Relaxed structures from a DFT study of Ag on Ni's site in NiSi (Pnma)

They can include metastable forms and reference structures, such as a clean host or a free molecule. Learned potentials proposed many of the starting structures, and made any amorphous part.

A periodic cell (AgNi47Si48), relaxed in PBEsol:
96
Lattice="0 0 -11.022 0 -10.0772 -5.511 -10.1986 0 -5.511" pbc="T T T"
Ni -10.143 -9.24 -21.015
Si -9.295 -9.236 -18.807
Si -9.3 -5.89 -18.819
Ni -7.695 -7.556 -18.26
Ni -5.144 -7.556 -17.571
Si -6.744 -9.226 -17.005
Si -6.732 -5.884 -17.011
Si -8.562 -7.563 -16.065
Si -3.463 -7.559 -16.061
Si -8.555 -4.207 -16.062
Si -8.555 -0.836 -16.062
Ni -10.147 -9.235 -15.506
Ni -5.047 -9.23 -15.511
Ni -10.143 -5.88 -15.504
Ni -5.046 -5.86 -15.502
Ni -10.143 -2.521 -15.507
Ni -7.602 -9.224 -14.813
Ni -2.49 -9.23 -14.813
Ni -7.617 -5.898 -14.81
Ni -2.484 -5.908 -14.804
Ni -7.609 -2.521 -14.812
Si -6.005 -7.555 -14.264
Si -0.9 -7.565 -14.259
Si -6.065 -4.295 -14.165
Si -6.065 -0.748 -14.165
Si -9.3 -9.23 -13.309
Si -4.183 -9.228 -13.318
Si -9.296 -5.884 -13.295
Si -4.177 -5.882 -13.296
Si -9.292 -2.522 -13.302
Si -4.105 -2.521 -13.148
Ni -2.593 -7.557 -12.75
Ni -7.695 -7.564 -12.749
Ni -7.732 -4.207 -12.715
Ni -2.579 -4.225 -12.74
Ni -7.732 -0.836 -12.715
Ni -2.579 -0.818 -12.741
Ni -5.144 -7.564 -12.06
Ni -0.046 -7.557 -12.057
Ni -0.047 -4.2 -12.06
Ni -5.149 -4.218 -12.028
Ni -5.15 -0.825 -12.028
Si -6.732 -9.237 -11.5
Si -1.614 -9.222 -11.522
Si -6.743 -5.894 -11.493
Si -1.627 -5.887 -11.497
Si -6.746 -2.521 -11.495
Si -1.631 -2.521 -11.508
Si -8.562 -7.557 -10.554
Si -3.463 -7.56 -10.55
Si -8.57 -4.203 -10.521
Si -3.451 -4.209 -10.533
Si -8.57 -0.84 -10.522
Si -3.451 -0.834 -10.533
Ni -5.046 -9.26 -9.991
Ni -10.147 -5.885 -9.994
Ni -5.047 -5.89 -9.999
Ni -10.153 -2.521 -9.993
Ni -5.048 -2.521 -10
Ni -7.617 -9.222 -9.3
Ni -2.485 -9.212 -9.294
Ni -7.601 -5.896 -9.301
Ni -2.49 -5.89 -9.302
Ni -7.6 -2.522 -9.291
Ni -2.492 -2.522 -9.307
Si -6.005 -7.565 -8.753
Si -6.009 -4.21 -8.766
Si -0.9 -4.201 -8.758
Si -6.009 -0.833 -8.766
Si -0.9 -0.842 -8.759
Si -0.9 -7.556 -8.748
Si -4.177 -9.238 -7.786
Si -4.183 -5.892 -7.807
Si -9.29 -2.522 -7.793
Si -4.182 -2.522 -7.807
Ni -7.711 -4.248 -7.265
Ni -2.586 -4.209 -7.259
Ni -7.711 -0.795 -7.265
Ni -2.586 -0.834 -7.259
Ni -2.593 -7.563 -7.239
Ni -5.138 -4.22 -6.581
Ni -5.138 -0.823 -6.581
Ni -0.046 -7.564 -6.545
Ni -0.047 -4.197 -6.545
Ni -0.047 -0.846 -6.545
Si -6.841 -2.522 -6.127
Si -1.628 -9.233 -5.986
Si -1.614 -5.898 -6.01
Si -1.64 -2.521 -6.001
Si -3.37 -4.286 -5.087
Si -3.37 -0.757 -5.088
Ag -5.053 -2.521 -4.513
Ni -2.499 -2.521 -3.793
Si -0.911 -4.203 -3.243
Si -0.911 -0.84 -3.244
Ni -0.047 -0.843 -1.038
